Relaxed point defects in Zn4MgO5 (Cmc21)

Each is one defect in a periodic cell, named by the atoms that it adds and removes. Nearby atoms may have rearranged, and its site needn't be the most stable one. Unless it was free, the lattice is the bulk crystal's, which may come from another functional.

O in place of one Mg atom (Mg11O61Zn48, charge -2), relaxed in r2SCAN:
120
Lattice="9.7432 0 0 0 0 -10.3765 4.8716 14.0182 0" pbc="T T T"
Zn 9.738 1.814 -10.357
Zn 3.233 1.865 -10.338
Zn 6.459 1.893 -10.341
Zn 8.14 4.635 -10.339
Zn 4.84 4.66 -10.331
Zn 11.355 4.664 -10.34
Mg 8.049 10.304 -10.33
O 6.081 9.906 -10.112
O 11.357 10.288 -8.452
O 3.24 1.903 -8.358
O 6.467 1.917 -8.362
O 9.731 1.883 -8.369
O 1.619 4.638 -8.359
O 8.126 4.642 -8.36
O 4.86 4.656 -8.357
O 3.242 7.447 -8.416
O 6.513 7.408 -8.426
O 9.752 7.461 -8.404
O 8.209 10.302 -8.355
O 6.507 13.097 -8.418
O 9.739 13.113 -8.4
O 12.951 13.128 -8.418
Zn 6.453 9.377 -8.021
Zn 1.615 0.928 -7.789
Zn 4.856 0.944 -7.769
Zn 8.091 0.954 -7.781
Mg 9.744 3.737 -7.754
Mg 6.49 3.772 -7.755
Zn 8.138 6.539 -7.771
Zn 11.37 6.53 -7.789
Zn 4.869 6.557 -7.784
Zn 9.777 9.334 -7.767
Zn 12.944 9.327 -7.825
Zn 11.361 12.141 -7.807
Zn 4.848 12.219 -7.822
Zn 8.118 12.157 -7.777
Mg 3.243 3.757 -7.744
O 4.81 10.325 -7.717
O 6.557 9.304 -5.851
O 1.627 0.967 -5.806
O 4.866 0.954 -5.786
O 8.096 0.975 -5.801
O 3.248 3.742 -5.78
O 6.492 3.75 -5.79
O 9.745 3.725 -5.788
O 4.866 6.524 -5.807
O 8.135 6.514 -5.791
O 11.344 6.512 -5.805
O 9.75 9.346 -5.793
O 12.883 9.3 -5.791
O 11.351 12.137 -5.827
O 8.13 12.154 -5.801
O 4.863 12.274 -5.79
Mg 4.855 10.281 -5.58
Mg 8.112 10.261 -5.258
Zn 3.231 7.474 -5.199
Zn 6.495 7.494 -5.227
Zn 9.743 7.49 -5.175
Mg 11.348 10.276 -5.182
Zn 6.506 13.096 -5.195
Zn 9.75 13.087 -5.194
Zn 12.964 13.101 -5.205
Zn 9.736 1.847 -5.149
Zn 3.239 1.867 -5.145
Zn 6.485 1.878 -5.146
Zn 4.87 4.679 -5.145
Zn 8.126 4.66 -5.147
Zn 11.36 4.667 -5.141
O 4.832 10.292 -3.469
O 8.096 10.275 -3.281
O 3.219 1.888 -3.173
O 6.478 1.899 -3.174
O 9.731 1.878 -3.176
O 4.863 4.646 -3.173
O 8.12 4.645 -3.173
O 11.357 4.663 -3.168
O 6.495 7.443 -3.234
O 3.248 7.451 -3.232
O 9.745 7.479 -3.191
O 11.314 10.301 -3.235
O 6.51 13.083 -3.235
O 9.725 13.099 -3.216
O 12.935 13.108 -3.245
Zn 6.391 9.384 -2.77
Zn 4.842 12.089 -2.658
Zn 1.596 0.892 -2.556
Zn 4.85 0.937 -2.589
Zn 8.105 0.917 -2.565
Mg 9.743 3.74 -2.567
Mg 3.234 3.752 -2.57
Mg 6.49 3.758 -2.565
Zn 8.122 6.545 -2.597
Zn 4.863 6.551 -2.603
Zn 11.381 6.566 -2.561
Zn 3.279 9.395 -2.626
Zn 9.706 9.37 -2.56
Zn 8.105 12.127 -2.605
Zn 11.355 12.152 -2.588
O 6.736 9.071 -0.844
O 12.785 9.268 -0.751
O 4.815 12.455 -0.798
O 1.641 0.95 -0.586
O 4.856 0.961 -0.607
O 8.064 1 -0.594
O 3.236 3.733 -0.606
O 9.75 3.703 -0.604
O 6.48 3.767 -0.599
O 4.837 6.498 -0.623
O 8.167 6.48 -0.618
O 11.351 6.509 -0.59
O 9.687 9.392 -0.588
O 8.118 12.148 -0.63
O 11.317 12.168 -0.615
Zn 6.488 7.322 -0.009
Zn 9.752 7.521 -0.026
Zn 3.261 7.553 -0.035
Mg 11.362 10.286 -0.047
Zn 6.441 13.001 -0.037
Zn 9.709 13.098 -0.01
Zn 12.964 13.076 -0.032

O in place of one Mg atom (Mg11O61Zn48, charge -1, atomic moments summing to 0.9 μB), loosely relaxed in r2SCAN:
120
Lattice="9.7432 0 0 0 0 -10.3765 4.8716 14.0182 0" pbc="T T T"
Mg 8.073 10.343 -10.35
Zn 9.76 13.101 -10.375
Zn 9.732 1.843 -10.347
Zn 3.239 1.864 -10.342
Zn 6.495 1.868 -10.346
Zn 4.848 4.639 -10.337
Zn 8.127 4.658 -10.344
Zn 11.352 4.659 -10.347
O 5.959 10.115 -10.283
O 3.245 1.897 -8.365
O 6.483 1.902 -8.369
O 9.733 1.885 -8.368
O 1.614 4.642 -8.37
O 4.867 4.666 -8.363
O 8.116 4.662 -8.368
O 3.231 7.446 -8.423
O 6.496 7.477 -8.427
O 9.737 7.474 -8.407
O 8.144 10.286 -8.387
O 11.347 10.288 -8.444
O 6.51 13.096 -8.413
O 9.748 13.097 -8.391
O 12.984 13.102 -8.421
Zn 1.619 0.936 -7.78
Zn 4.864 0.942 -7.774
Zn 8.102 0.936 -7.781
Mg 9.735 3.745 -7.764
Mg 3.243 3.758 -7.761
Mg 6.49 3.762 -7.765
Zn 8.123 6.547 -7.784
Zn 11.357 6.529 -7.795
Zn 4.858 6.56 -7.789
Zn 9.755 9.347 -7.777
Zn 12.941 9.321 -7.824
Zn 6.5 9.364 -7.821
Zn 11.381 12.146 -7.791
Zn 4.871 12.198 -7.793
Zn 8.123 12.161 -7.773
O 4.841 10.29 -7.742
O 1.628 0.96 -5.799
O 4.868 0.952 -5.791
O 8.1 0.962 -5.8
O 3.243 3.743 -5.795
O 6.491 3.746 -5.798
O 9.737 3.728 -5.797
O 4.862 6.524 -5.812
O 8.121 6.519 -5.804
O 11.333 6.514 -5.814
O 6.559 9.309 -5.765
O 12.885 9.296 -5.798
O 9.736 9.36 -5.804
O 8.131 12.149 -5.799
O 11.369 12.141 -5.813
O 4.872 12.252 -5.775
Mg 4.837 10.277 -5.539
Zn 3.243 1.871 -5.154
Zn 6.488 1.876 -5.152
Zn 9.735 1.853 -5.159
Zn 4.866 4.668 -5.156
Zn 8.122 4.659 -5.155
Zn 11.357 4.664 -5.155
Zn 3.22 7.464 -5.206
Zn 6.486 7.457 -5.214
Zn 9.733 7.494 -5.201
Mg 8.129 10.279 -5.209
Mg 11.348 10.274 -5.193
Zn 6.508 13.097 -5.182
Zn 9.759 13.09 -5.201
Zn 12.981 13.101 -5.181
O 4.815 10.284 -3.447
O 3.231 1.887 -3.18
O 6.489 1.891 -3.177
O 9.733 1.884 -3.183
O 4.863 4.64 -3.182
O 8.115 4.656 -3.178
O 11.354 4.658 -3.182
O 3.235 7.445 -3.239
O 6.477 7.443 -3.21
O 9.729 7.486 -3.211
O 8.101 10.285 -3.233
O 11.317 10.301 -3.243
O 6.503 13.083 -3.21
O 9.743 13.099 -3.22
O 12.973 13.093 -3.209
Zn 6.403 9.371 -2.863
Zn 1.605 0.919 -2.578
Zn 4.858 0.939 -2.588
Zn 8.112 0.925 -2.576
Mg 3.231 3.75 -2.58
Mg 9.738 3.746 -2.578
Mg 6.491 3.753 -2.574
Zn 4.834 6.529 -2.606
Zn 8.121 6.542 -2.6
Zn 11.362 6.555 -2.586
Zn 3.257 9.371 -2.62
Zn 9.733 9.363 -2.558
Zn 4.86 12.079 -2.641
Zn 11.365 12.149 -2.589
Zn 8.125 12.159 -2.595
O 6.621 9.188 -0.802
O 12.798 9.252 -0.739
O 4.892 12.278 -0.724
O 8.103 0.933 -0.596
O 1.627 0.956 -0.599
O 4.869 0.959 -0.604
O 3.232 3.731 -0.614
O 6.49 3.746 -0.605
O 9.731 3.719 -0.611
O 4.829 6.491 -0.623
O 8.116 6.529 -0.613
O 11.322 6.503 -0.612
O 9.673 9.392 -0.587
O 8.147 12.175 -0.623
O 11.354 12.15 -0.615
Zn 6.446 7.335 -0.002
Zn 3.227 7.519 -0.042
Zn 9.742 7.515 -0.022
Mg 11.367 10.27 -0.041
Zn 13.013 13.028 -0.031
Zn 6.491 13.06 -0.026

O in place of one Mg atom (Mg11O61Zn48, charge +1, atomic moments summing to 0.9 μB), loosely relaxed in r2SCAN:
120
Lattice="9.7432 0 0 0 0 -10.3765 4.8716 14.0182 0" pbc="T T T"
Zn 8.121 4.678 -10.352
Zn 11.354 4.655 -10.353
Zn 4.858 4.645 -10.347
Zn 6.434 7.346 -10.3
Mg 8.122 10.373 -10.306
O 5.147 10.106 -10.128
O 5.084 10.161 -8.647
O 3.256 1.88 -8.403
O 6.497 1.878 -8.406
O 9.744 1.864 -8.412
O 1.626 4.641 -8.376
O 4.878 4.646 -8.373
O 8.131 4.646 -8.376
O 3.272 7.435 -8.405
O 9.756 7.477 -8.389
O 8.172 10.288 -8.364
O 11.405 10.284 -8.429
O 6.541 13.078 -8.418
O 9.757 13.076 -8.417
O 13.005 13.057 -8.425
O 6.521 7.421 -8.348
Zn 1.632 0.946 -7.806
Zn 4.875 0.933 -7.8
Zn 8.114 0.931 -7.815
Mg 3.253 3.738 -7.779
Mg 6.505 3.738 -7.781
Mg 9.749 3.724 -7.784
Zn 11.37 6.509 -7.787
Zn 9.797 9.338 -7.752
Zn 12.962 9.284 -7.849
Zn 4.908 12.223 -7.849
Zn 11.374 12.158 -7.779
Zn 4.877 6.5 -7.745
Zn 8.171 6.495 -7.745
Zn 6.684 9.237 -7.7
Zn 8.151 12.168 -7.738
O 3.28 9.366 -5.888
O 4.885 12.099 -5.894
O 1.612 0.928 -5.827
O 4.867 0.934 -5.819
O 8.117 0.928 -5.835
O 3.247 3.742 -5.812
O 6.5 3.744 -5.813
O 9.742 3.742 -5.815
O 4.879 6.541 -5.772
O 8.117 6.549 -5.766
O 11.362 6.545 -5.805
O 6.504 9.356 -5.769
O 9.747 9.357 -5.779
O 8.127 12.121 -5.772
O 11.378 12.129 -5.813
Zn 3.237 1.862 -5.198
Zn 6.492 1.865 -5.198
Zn 9.732 1.866 -5.196
Zn 1.623 4.665 -5.166
Zn 4.873 4.652 -5.158
Zn 8.122 4.659 -5.157
Zn 3.24 7.485 -5.215
Zn 9.749 7.479 -5.164
Mg 4.869 10.269 -5.209
Mg 11.388 10.262 -5.223
Zn 6.495 13.082 -5.216
Zn 9.762 13.087 -5.204
Zn 13.011 13.078 -5.236
Zn 6.491 7.464 -5.148
Mg 8.136 10.268 -5.142
O 11.35 10.279 -3.26
O 12.996 13.078 -3.259
O 3.235 1.883 -3.222
O 6.487 1.889 -3.22
O 9.728 1.891 -3.219
O 4.865 4.653 -3.185
O 8.11 4.676 -3.181
O 11.359 4.665 -3.193
O 3.237 7.483 -3.242
O 9.733 7.492 -3.185
O 4.833 10.291 -3.24
O 6.482 13.074 -3.241
O 9.741 13.08 -3.224
O 6.467 7.51 -3.139
O 8.06 10.265 -3.148
Zn 1.607 0.937 -2.632
Zn 4.86 0.941 -2.628
Zn 8.106 0.931 -2.629
Mg 3.235 3.744 -2.599
Mg 6.492 3.749 -2.591
Mg 9.736 3.753 -2.596
Zn 4.83 6.521 -2.602
Zn 8.118 6.544 -2.589
Zn 11.366 6.54 -2.596
Zn 12.971 9.35 -2.57
Zn 6.416 9.376 -2.616
Zn 9.746 9.361 -2.564
Zn 4.862 12.151 -2.583
Zn 8.116 12.181 -2.595
Zn 11.375 12.151 -2.624
O 12.745 9.211 -0.689
O 4.87 12.387 -0.681
O 1.628 0.982 -0.648
O 4.869 0.96 -0.641
O 8.1 0.951 -0.641
O 9.726 3.747 -0.626
O 3.238 3.752 -0.63
O 6.496 3.76 -0.621
O 4.841 6.52 -0.617
O 11.314 6.515 -0.613
O 8.082 6.581 -0.599
O 9.653 9.388 -0.587
O 11.344 12.148 -0.641
O 8.11 12.175 -0.617
O 6.351 9.413 -0.287
Zn 3.25 1.883 -0.006
Zn 6.489 1.883 -0.009
Zn 9.73 1.868 -0.019
Zn 3.213 7.443 -0.018
Zn 9.73 7.504 -0.003
Mg 11.32 10.296 -0.02
Zn 6.512 13.142 -0.024
Zn 9.746 13.12 -0.027
Zn 12.949 13.094 -0.033

O in place of one Zn atom (Mg12O61Zn47, charge +2), loosely relaxed in r2SCAN:
120
Lattice="9.7432 0 0 0 0 -10.3765 4.8716 14.0182 0" pbc="T T T"
Zn 3.241 1.871 -10.352
Zn 6.484 1.871 -10.352
Zn 9.733 1.803 -10.339
Zn 1.582 4.552 -10.298
Zn 8.161 4.554 -10.301
Zn 4.871 4.658 -10.324
Zn 3.298 7.543 -10.341
Zn 6.438 7.55 -10.344
O 3.237 1.888 -8.379
O 6.486 1.888 -8.379
O 9.734 1.882 -8.369
O 1.62 4.648 -8.361
O 4.869 4.655 -8.36
O 8.121 4.651 -8.363
O 3.243 7.449 -8.412
O 6.513 7.451 -8.415
O 4.867 10.261 -8.432
O 8.099 10.295 -8.426
O 11.383 10.293 -8.428
O 6.489 13.087 -8.409
O 9.749 13.09 -8.419
O 13.005 13.089 -8.409
O 9.752 7.483 -8.075
Zn 1.619 0.931 -7.778
Zn 4.862 0.933 -7.782
Zn 8.105 0.933 -7.778
Zn 4.882 6.526 -7.761
Zn 8.129 6.524 -7.757
Zn 11.375 6.52 -7.758
Zn 12.981 9.349 -7.771
Zn 6.496 9.351 -7.773
Zn 9.741 9.389 -7.827
Zn 4.875 12.139 -7.786
Zn 8.126 12.165 -7.793
Zn 11.376 12.162 -7.794
Mg 3.251 3.744 -7.747
Mg 6.489 3.746 -7.75
Mg 9.74 3.739 -7.733
O 1.617 0.943 -5.798
O 4.863 0.943 -5.799
O 8.109 0.943 -5.798
O 3.25 3.734 -5.782
O 6.493 3.733 -5.784
O 9.743 3.732 -5.773
O 4.868 6.548 -5.781
O 8.082 6.521 -5.756
O 11.402 6.52 -5.758
O 6.488 9.349 -5.801
O 12.991 9.349 -5.799
O 9.74 9.417 -5.832
O 4.882 12.134 -5.809
O 8.126 12.158 -5.819
O 11.382 12.157 -5.82
Zn 9.743 7.521 -5.365
Zn 3.239 1.86 -5.155
Zn 6.483 1.859 -5.156
Zn 9.733 1.852 -5.159
Zn 1.628 4.65 -5.153
Zn 4.872 4.666 -5.155
Zn 8.116 4.65 -5.152
Zn 3.252 7.495 -5.164
Zn 6.483 7.494 -5.167
Mg 4.868 10.268 -5.203
Mg 8.111 10.286 -5.225
Mg 11.369 10.287 -5.224
Zn 6.505 13.085 -5.208
Zn 9.757 13.083 -5.207
Zn 13.007 13.085 -5.209
O 9.737 7.55 -3.345
O 8.097 10.296 -3.263
O 11.381 10.295 -3.261
O 3.24 1.89 -3.177
O 6.49 1.889 -3.178
O 9.738 1.868 -3.187
O 4.869 4.659 -3.176
O 8.126 4.669 -3.162
O 11.353 4.671 -3.162
O 3.229 7.465 -3.151
O 6.505 7.466 -3.154
O 4.867 10.274 -3.228
O 6.502 13.082 -3.225
O 9.75 13.087 -3.221
O 12.999 13.082 -3.225
Zn 8.182 6.567 -2.76
Zn 11.291 6.569 -2.761
Zn 1.622 0.925 -2.6
Zn 4.864 0.931 -2.598
Zn 8.109 0.926 -2.601
Mg 9.74 3.728 -2.583
Mg 3.241 3.758 -2.585
Mg 6.495 3.757 -2.584
Zn 4.87 6.525 -2.598
Zn 6.502 9.369 -2.604
Zn 9.737 9.375 -2.603
Zn 12.976 9.368 -2.601
Zn 8.129 12.149 -2.598
Zn 4.879 12.154 -2.607
Zn 11.374 12.151 -2.599
O 8.511 6.465 -0.677
O 10.964 6.466 -0.675
O 9.74 9.582 -0.72
O 1.627 0.942 -0.614
O 8.1 0.941 -0.616
O 4.864 0.961 -0.612
O 9.744 3.668 -0.616
O 3.229 3.778 -0.607
O 6.512 3.778 -0.606
O 4.871 6.542 -0.595
O 12.984 9.344 -0.616
O 6.496 9.35 -0.618
O 4.879 12.145 -0.627
O 8.114 12.167 -0.624
O 11.388 12.163 -0.625
O 9.737 7.101 -0.175
Mg 4.867 10.286 -0.025
Mg 8.113 10.287 -0.016
Mg 11.368 10.286 -0.017
Zn 6.501 13.088 -0.012
Zn 9.755 13.088 -0.029
Zn 13.004 13.087 -0.013

O in place of one Zn atom (Mg12O61Zn47, charge -2), relaxed in r2SCAN:
120
Lattice="9.7432 0 0 0 0 -10.3765 4.8716 14.0182 0" pbc="T T T"
Zn 1.714 4.701 -10.371
Zn 9.796 7.549 -10.359
Mg 4.874 10.216 -10.371
Mg 8.111 10.277 -10.35
Zn 6.459 13.089 -10.351
Zn 6.465 1.642 -10.302
Zn 8.162 4.809 -10.345
Mg 11.358 10.298 -10.347
Zn 13.01 13.004 -10.341
Zn 9.697 13.062 -10.348
O 6.467 1.849 -8.363
O 3.204 1.864 -8.39
O 9.709 1.888 -8.395
O 8.117 4.679 -8.379
O 11.342 4.679 -8.38
O 3.226 7.51 -8.403
O 6.509 7.506 -8.411
O 9.747 7.504 -8.375
O 4.864 10.281 -8.398
O 8.118 10.293 -8.38
O 11.353 10.302 -8.38
O 6.469 13.073 -8.36
O 9.719 13.075 -8.362
O 12.976 13.064 -8.353
O 4.845 4.668 -8.022
Zn 4.872 6.533 -7.865
Zn 1.583 0.944 -7.786
Zn 4.814 0.946 -7.774
Zn 8.111 0.935 -7.772
Mg 3.223 3.753 -7.819
Mg 6.474 3.761 -7.841
Mg 9.732 3.76 -7.806
Zn 11.377 6.537 -7.79
Zn 8.11 6.555 -7.794
Zn 6.486 9.346 -7.763
Zn 12.982 9.351 -7.763
Zn 9.739 9.358 -7.742
Zn 4.858 12.134 -7.736
Zn 8.092 12.153 -7.735
Zn 11.342 12.16 -7.727
O 1.573 0.924 -5.797
O 4.831 0.921 -5.8
O 8.11 0.92 -5.795
O 3.162 3.704 -5.827
O 6.533 3.709 -5.844
O 9.726 3.737 -5.837
O 4.859 6.611 -5.826
O 8.117 6.559 -5.816
O 11.345 6.553 -5.808
O 6.487 9.383 -5.788
O 9.729 9.383 -5.768
O 12.97 9.386 -5.789
O 4.849 12.122 -5.758
O 8.09 12.139 -5.757
O 11.343 12.144 -5.752
Zn 4.846 4.673 -5.373
Zn 3.204 1.871 -5.176
Zn 6.469 1.869 -5.207
Zn 9.711 1.894 -5.152
Zn 8.107 4.674 -5.193
Zn 11.339 4.674 -5.169
Zn 3.237 7.481 -5.205
Zn 6.479 7.479 -5.202
Zn 9.731 7.486 -5.189
Mg 4.857 10.252 -5.162
Mg 8.1 10.27 -5.16
Mg 11.356 10.273 -5.162
Zn 6.463 13.092 -5.153
Zn 9.715 13.091 -5.152
Zn 12.977 13.089 -5.151
O 4.831 4.654 -3.362
O 6.441 1.879 -3.25
O 3.213 1.87 -3.211
O 9.704 1.906 -3.172
O 8.115 4.689 -3.233
O 11.324 4.67 -3.207
O 3.223 7.477 -3.241
O 6.498 7.473 -3.239
O 9.744 7.502 -3.215
O 4.857 10.271 -3.2
O 8.099 10.283 -3.199
O 11.362 10.289 -3.202
O 6.463 13.095 -3.174
O 9.717 13.072 -3.174
O 12.972 13.097 -3.175
Zn 1.592 0.968 -2.555
Zn 4.84 0.954 -2.598
Zn 8.055 0.985 -2.563
Mg 3.244 3.773 -2.614
Mg 6.444 3.803 -2.62
Zn 4.863 6.455 -2.592
Zn 8.111 6.546 -2.597
Zn 11.367 6.537 -2.597
Zn 3.236 9.307 -2.552
Zn 9.733 9.356 -2.567
Zn 4.845 12.142 -2.559
Zn 8.081 12.15 -2.557
Zn 11.354 12.153 -2.559
Mg 9.705 3.779 -2.538
Zn 6.474 9.304 -2.548
O 7.118 3.168 -0.864
O 3.111 3.661 -0.718
O 6.3 4.478 -0.709
O 4.858 6.825 -0.733
O 8.161 0.811 -0.594
O 1.568 0.917 -0.584
O 4.812 0.888 -0.611
O 9.774 3.813 -0.576
O 11.362 6.586 -0.619
O 8.198 6.675 -0.629
O 6.521 9.394 -0.59
O 9.746 9.425 -0.591
O 12.95 9.419 -0.59
O 4.877 12.081 -0.585
O 8.082 12.135 -0.58
O 11.337 12.152 -0.577
Zn 3.213 1.928 -0.009
Zn 9.692 1.933 -0.021
Zn 6.489 7.442 -0.034
Zn 3.256 7.482 -0.019

O in place of one Zn atom (Mg12O61Zn47, charge -4), relaxed in r2SCAN:
120
Lattice="9.7432 0 0 0 0 -10.3765 4.8716 14.0182 0" pbc="T T T"
Zn 3.309 7.501 -10.315
Zn 6.437 7.499 -10.313
Mg 8.129 10.219 -10.332
Mg 11.353 10.222 -10.331
Mg 4.87 10.276 -10.312
O 9.774 3.328 -9.989
O 3.255 1.862 -8.43
O 6.479 1.855 -8.433
O 4.879 4.673 -8.427
O 9.749 7.512 -8.396
O 11.363 10.248 -8.36
O 8.115 10.252 -8.362
O 6.518 13.035 -8.399
O 12.975 13.027 -8.399
O 9.744 13.052 -8.385
O 1.7 4.719 -8.283
O 8.064 4.707 -8.306
O 3.311 7.527 -8.331
O 6.441 7.522 -8.329
O 4.871 10.29 -8.345
Mg 9.755 3.653 -8.06
Mg 3.269 3.734 -7.861
Mg 6.491 3.73 -7.872
Zn 8.115 6.553 -7.862
Zn 1.668 0.907 -7.804
Zn 4.863 0.93 -7.822
Zn 8.068 0.898 -7.805
Zn 11.384 6.564 -7.847
Zn 8.128 12.133 -7.754
Zn 11.361 12.129 -7.757
Zn 4.878 12.183 -7.753
Zn 4.875 6.501 -7.72
Zn 9.735 9.325 -7.707
Zn 3.253 9.36 -7.686
Zn 6.485 9.355 -7.689
O 9.736 1.741 -7.648
O 3.336 3.689 -5.905
O 6.419 3.691 -5.915
O 9.75 3.821 -5.884
O 8.11 6.616 -5.862
O 11.38 6.622 -5.851
O 1.744 0.841 -5.76
O 7.99 0.833 -5.762
O 4.869 0.884 -5.838
O 4.875 12.093 -5.774
O 8.141 12.078 -5.773
O 11.348 12.073 -5.777
O 4.872 6.54 -5.731
O 6.49 9.35 -5.712
O 3.25 9.35 -5.709
O 9.739 9.355 -5.737
Zn 9.733 1.845 -5.523
Zn 1.685 4.681 -5.429
Zn 8.071 4.679 -5.427
Zn 3.274 1.867 -5.174
Zn 6.464 1.868 -5.181
Zn 4.879 4.639 -5.15
Zn 9.739 7.435 -5.156
Zn 6.511 13.042 -5.155
Zn 12.978 13.035 -5.16
Zn 9.75 13.073 -5.163
Zn 3.223 7.444 -5.091
Zn 6.523 7.442 -5.104
Mg 4.87 10.249 -5.118
Mg 8.122 10.239 -5.122
Mg 11.358 10.236 -5.122
O 1.79 4.601 -3.49
O 7.954 4.598 -3.494
O 9.734 1.883 -3.417
O 3.265 1.854 -3.212
O 6.456 1.855 -3.218
O 4.874 4.633 -3.184
O 9.748 7.48 -3.207
O 4.87 10.208 -3.158
O 8.112 10.257 -3.162
O 11.364 10.262 -3.161
O 6.482 13.012 -3.192
O 13.002 13.017 -3.197
O 9.743 13.053 -3.177
Mg 9.744 3.83 -3.059
O 3.196 7.411 -3.124
O 6.555 7.405 -3.134
Zn 1.54 0.96 -2.641
Zn 8.18 0.966 -2.643
Mg 3.246 3.719 -2.619
Mg 6.502 3.717 -2.62
Zn 4.877 6.511 -2.59
Zn 4.861 0.926 -2.541
Zn 8.261 6.302 -2.458
Zn 11.233 6.302 -2.461
Zn 3.223 9.275 -2.52
Zn 6.512 9.263 -2.521
Zn 9.737 9.293 -2.532
Zn 4.867 12.105 -2.538
Zn 8.11 12.145 -2.522
Zn 11.379 12.151 -2.518
O 9.733 5.073 -1.602
O 1.778 0.788 -0.762
O 7.932 0.789 -0.767
O 3.22 3.778 -0.652
O 6.534 3.772 -0.654
O 4.853 0.959 -0.575
O 4.874 6.55 -0.612
O 9.742 9.319 -0.561
O 4.873 12.098 -0.57
O 8.152 12.067 -0.558
O 11.338 12.071 -0.555
O 8.014 6.615 -0.47
O 11.478 6.608 -0.472
O 3.263 9.386 -0.548
O 6.474 9.385 -0.549
Zn 6.57 1.885 -0.052
Zn 8.364 4.543 -0.085
Zn 11.147 4.574 -0.072
Zn 3.129 1.894 -0.048
Zn 4.879 4.657 -0.034
Zn 9.744 7.371 -0.031
Zn 6.499 13.093 -0.021
Zn 9.745 13.111 -0.01
Zn 12.999 13.101 -0.022

O in place of one Zn atom (Mg12O61Zn47, charge +1, atomic moments summing to 0.9 μB), loosely relaxed in r2SCAN:
120
Lattice="9.7432 0 0 0 0 -10.3765 4.8716 14.0182 0" pbc="T T T"
Zn 3.24 1.868 -10.357
Zn 6.485 1.868 -10.358
Zn 9.735 1.802 -10.342
Zn 1.582 4.552 -10.301
Zn 8.164 4.554 -10.305
Zn 4.872 4.654 -10.325
Zn 3.298 7.541 -10.338
Zn 6.44 7.549 -10.34
O 3.237 1.892 -8.384
O 6.485 1.892 -8.385
O 9.734 1.887 -8.372
O 8.121 4.649 -8.366
O 1.621 4.651 -8.362
O 4.871 4.657 -8.36
O 3.243 7.449 -8.409
O 6.509 7.451 -8.412
O 4.867 10.256 -8.432
O 8.098 10.288 -8.427
O 11.385 10.289 -8.429
O 6.491 13.084 -8.411
O 9.749 13.088 -8.421
O 13.005 13.087 -8.413
O 9.747 7.48 -8.074
Zn 1.617 0.929 -7.783
Zn 4.86 0.93 -7.787
Zn 8.104 0.931 -7.783
Mg 3.251 3.74 -7.751
Mg 6.49 3.74 -7.752
Zn 4.88 6.525 -7.752
Zn 8.122 6.518 -7.756
Zn 11.375 6.52 -7.752
Zn 6.495 9.354 -7.768
Zn 9.742 9.392 -7.82
Zn 12.982 9.353 -7.767
Zn 4.876 12.144 -7.786
Zn 8.126 12.166 -7.793
Zn 11.376 12.166 -7.793
Mg 9.742 3.735 -7.737
O 1.618 0.945 -5.803
O 4.863 0.945 -5.803
O 8.108 0.945 -5.803
O 3.251 3.737 -5.788
O 6.494 3.737 -5.789
O 9.744 3.737 -5.779
O 4.869 6.548 -5.776
O 8.083 6.522 -5.757
O 11.401 6.521 -5.755
O 6.488 9.349 -5.796
O 12.99 9.349 -5.795
O 9.74 9.415 -5.825
O 4.88 12.13 -5.81
O 8.124 12.151 -5.819
O 11.38 12.152 -5.82
Zn 9.742 7.521 -5.354
Zn 9.733 1.849 -5.164
Zn 3.24 1.857 -5.157
Zn 6.483 1.856 -5.158
Zn 1.629 4.647 -5.152
Zn 8.118 4.648 -5.153
Zn 4.874 4.662 -5.155
Zn 3.251 7.494 -5.159
Zn 6.485 7.492 -5.161
Mg 4.868 10.273 -5.201
Mg 8.113 10.289 -5.22
Mg 11.367 10.29 -5.22
Zn 6.504 13.086 -5.209
Zn 9.755 13.083 -5.208
Zn 13.005 13.087 -5.209
O 9.738 7.545 -3.335
O 8.097 10.291 -3.26
O 11.382 10.291 -3.259
O 3.238 1.894 -3.18
O 6.488 1.893 -3.18
O 9.736 1.874 -3.192
O 4.869 4.66 -3.175
O 8.126 4.668 -3.162
O 11.355 4.669 -3.161
O 4.868 10.269 -3.228
O 6.5 13.082 -3.226
O 9.749 13.086 -3.222
O 12.999 13.082 -3.226
O 3.231 7.465 -3.146
O 6.505 7.464 -3.148
Zn 8.184 6.564 -2.757
Zn 11.294 6.567 -2.759
Zn 1.617 0.925 -2.603
Zn 4.861 0.93 -2.602
Zn 8.108 0.926 -2.604
Mg 9.741 3.726 -2.586
Mg 3.242 3.755 -2.586
Mg 6.496 3.754 -2.586
Zn 4.871 6.524 -2.597
Zn 6.501 9.37 -2.602
Zn 9.738 9.378 -2.607
Zn 12.977 9.371 -2.598
Zn 4.879 12.158 -2.608
Zn 8.128 12.154 -2.599
Zn 11.374 12.154 -2.599
O 8.51 6.476 -0.672
O 10.97 6.477 -0.67
O 9.74 9.569 -0.709
O 1.627 0.943 -0.618
O 8.1 0.944 -0.618
O 4.864 0.964 -0.616
O 9.744 3.673 -0.621
O 3.23 3.784 -0.61
O 6.512 3.785 -0.61
O 4.872 6.544 -0.592
O 6.495 9.347 -0.614
O 12.984 9.342 -0.611
O 4.879 12.139 -0.627
O 8.116 12.157 -0.622
O 11.386 12.157 -0.623
O 9.739 7.12 -0.178
Mg 4.867 10.289 -0.023
Mg 8.11 10.291 -0.013
Mg 11.371 10.291 -0.015
Zn 6.502 13.089 -0.016
Zn 9.754 13.09 -0.031
Zn 13.004 13.089 -0.017
